Relaxed structures: NbPt12Zn3

One point defect at a time was put into NbPt12Zn3: Zn vacancy (site 2 of 2); Pt-on-Zn antisite (site 2 of 2); N interstitial. The perfect cell has 32 atoms. Its lattice was held, and the atoms relaxed.

A neutral Zn vacancy (site 2 of 2) in NbPt12Zn3 (P4/mmm), 32-atom cell, relaxed in r2SCAN:
{"group": "I4mm", "cell": {"a": 5.545, "c": 31.19}, "sites": [["Nb", "2a", 0, 0, 0.4986], ["Nb", "2a", 0, 0, 0.9986], ["Pt", "4b", 0, 0.5, 0.1254], ["Pt", "4b", 0, 0.5, 0.2509], ["Pt", "4b", 0, 0.5, 0.3744], ["Pt", "4b", 0, 0.5, 0.4993], ["Pt", "8c", 0.2477, 0.2477, 0.8135], ["Pt", "8c", 0.2495, 0.2495, 0.936], ["Pt", "8c", 0.2497, 0.2497, 0.6886], ["Pt", "8c", 0.25, 0.25, 0.062], ["Zn", "2a", 0, 0, 0.128], ["Zn", "2a", 0, 0, 0.2515], ["Zn", "2a", 0, 0, 0.3723], ["Zn", "2a", 0, 0, 0.6276], ["Zn", "2a", 0, 0, 0.751]]}

A neutral Zn vacancy (site 2 of 2) in NbPt12Zn3 (P4/mmm), 32-atom cell, relaxed in PBEsol:
{"group": "I4mm", "cell": {"a": 5.515, "c": 31.035}, "sites": [["Nb", "2a", 0, 0, 0.4986], ["Nb", "2a", 0, 0, 0.9986], ["Pt", "4b", 0, 0.5, 0.1254], ["Pt", "4b", 0, 0.5, 0.2509], ["Pt", "4b", 0, 0.5, 0.3743], ["Pt", "4b", 0, 0.5, 0.4993], ["Pt", "8c", 0.2474, 0.2474, 0.8136], ["Pt", "8c", 0.2493, 0.2493, 0.9359], ["Pt", "8c", 0.2497, 0.2497, 0.6886], ["Pt", "8c", 0.25, 0.25, 0.562], ["Zn", "2a", 0, 0, 0.1279], ["Zn", "2a", 0, 0, 0.2516], ["Zn", "2a", 0, 0, 0.3724], ["Zn", "2a", 0, 0, 0.6275], ["Zn", "2a", 0, 0, 0.7509]]}

A neutral Pt-on-Zn antisite (site 2 of 2) in NbPt12Zn3 (P4/mmm), 32-atom cell, relaxed in r2SCAN:
{"group": "I4mm", "cell": {"a": 5.545, "c": 31.19}, "sites": [["Nb", "2a", 0, 0, 0.001], ["Nb", "2a", 0, 0, 0.5003], ["Pt", "2a", 0, 0, 0.8733], ["Pt", "4b", 0, 0.5, 0.0007], ["Pt", "4b", 0, 0.5, 0.1258], ["Pt", "4b", 0, 0.5, 0.2489], ["Pt", "4b", 0, 0.5, 0.3742], ["Pt", "8c", 0.249, 0.249, 0.4386], ["Pt", "8c", 0.2496, 0.2496, 0.3106], ["Pt", "8c", 0.2496, 0.2496, 0.0633], ["Pt", "8c", 0.2497, 0.2497, 0.6876], ["Zn", "2a", 0, 0, 0.1278], ["Zn", "2a", 0, 0, 0.2497], ["Zn", "2a", 0, 0, 0.3721], ["Zn", "2a", 0, 0, 0.6275], ["Zn", "2a", 0, 0, 0.7489]]}

A neutral Pt-on-Zn antisite (site 2 of 2) in NbPt12Zn3 (P4/mmm), 32-atom cell, relaxed in PBEsol:
{"group": "I4mm", "cell": {"a": 5.515, "c": 31.035}, "sites": [["Nb", "2a", 0, 0, 0.0009], ["Nb", "2a", 0, 0, 0.5004], ["Pt", "2a", 0, 0, 0.8733], ["Pt", "4b", 0, 0.5, 0.0007], ["Pt", "4b", 0, 0.5, 0.1257], ["Pt", "4b", 0, 0.5, 0.249], ["Pt", "4b", 0, 0.5, 0.3742], ["Pt", "8c", 0.2491, 0.2491, 0.4384], ["Pt", "8c", 0.2496, 0.2496, 0.0633], ["Pt", "8c", 0.2497, 0.2497, 0.6877], ["Pt", "8c", 0.2497, 0.2497, 0.3107], ["Zn", "2a", 0, 0, 0.1277], ["Zn", "2a", 0, 0, 0.2495], ["Zn", "2a", 0, 0, 0.3723], ["Zn", "2a", 0, 0, 0.6275], ["Zn", "2a", 0, 0, 0.7489]]}

A neutral N interstitial in NbPt12Zn3 (P4/mmm), 32-atom cell, relaxed in r2SCAN:
33
Lattice="3.9211 3.9211 0 3.9211 -3.9211 0 0 -3.9211 -15.5949" pbc="T T T"
Pt 3.921 -5.941 -13.579
Pt 1.961 -3.98 -13.586
Pt 5.882 -3.98 -13.586
Pt 3.921 -2.02 -13.452
Zn 3.921 -3.978 -11.553
Pt 1.93 -2.02 -11.625
Pt 5.912 -2.02 -11.625
Zn 3.921 -0.062 -11.553
Pt 3.921 -5.941 -9.699
Pt 1.961 -3.98 -9.701
Pt 5.882 -3.98 -9.701
Pt 3.921 -2.02 -9.698
Zn 3.921 -3.98 -7.797
Pt 1.961 -2.02 -7.797
Pt 5.882 -2.02 -7.797
Zn 3.921 -0.059 -7.797
Pt 3.921 -2.02 -5.895
Pt 1.961 -0.059 -5.894
Pt 5.882 -0.059 -5.894
Pt 3.921 1.901 -5.897
Zn 3.921 -3.983 -4.042
Pt 1.99 -2.02 -3.97
Pt 5.852 -2.02 -3.97
Zn 3.921 -0.057 -4.042
Pt 3.921 1.901 -2.142
Pt 3.921 -2.02 -2.016
Pt 1.961 -0.059 -2.009
Pt 5.882 -0.059 -2.009
Nb 3.921 -3.894 0
Pt 2.092 -2.02 0
Pt 5.75 -2.02 0
Nb 3.921 -0.145 0
N 3.921 1.901 0.001

A neutral N interstitial in NbPt12Zn3 (P4/mmm), 32-atom cell, relaxed in PBEsol:
33
Lattice="3.8995 3.8995 0 3.8995 -3.8995 0 0 -3.8995 -15.5175" pbc="T T T"
Pt 3.9 -5.908 -13.519
Pt 1.95 -3.959 -13.517
Pt 5.849 -3.959 -13.517
Pt 3.9 -2.009 -13.396
Pt 1.922 -2.009 -11.57
Pt 5.877 -2.009 -11.57
Zn 3.9 -3.958 -11.501
Zn 3.9 -0.06 -11.501
Pt 3.9 -5.908 -9.651
Pt 1.95 -3.959 -9.655
Pt 5.849 -3.959 -9.655
Pt 3.9 -2.009 -9.652
Zn 3.9 -3.959 -7.759
Pt 1.95 -2.009 -7.759
Pt 5.849 -2.009 -7.759
Zn 3.9 -0.059 -7.759
Pt 3.9 -2.009 -5.866
Pt 1.95 -0.059 -5.862
Pt 5.849 -0.059 -5.862
Pt 3.9 1.891 -5.865
Zn 3.9 -3.96 -4.016
Zn 3.9 -0.058 -4.016
Pt 1.978 -2.009 -3.948
Pt 5.821 -2.009 -3.948
Pt 3.9 1.891 -2.121
Pt 3.9 -2.009 -1.999
Pt 1.95 -0.059 -2.001
Pt 5.849 -0.059 -2.001
Nb 3.9 -3.875 0
Pt 2.071 -2.009 0
Pt 5.728 -2.009 0
Nb 3.9 -0.143 0
N 3.9 1.891 0.001
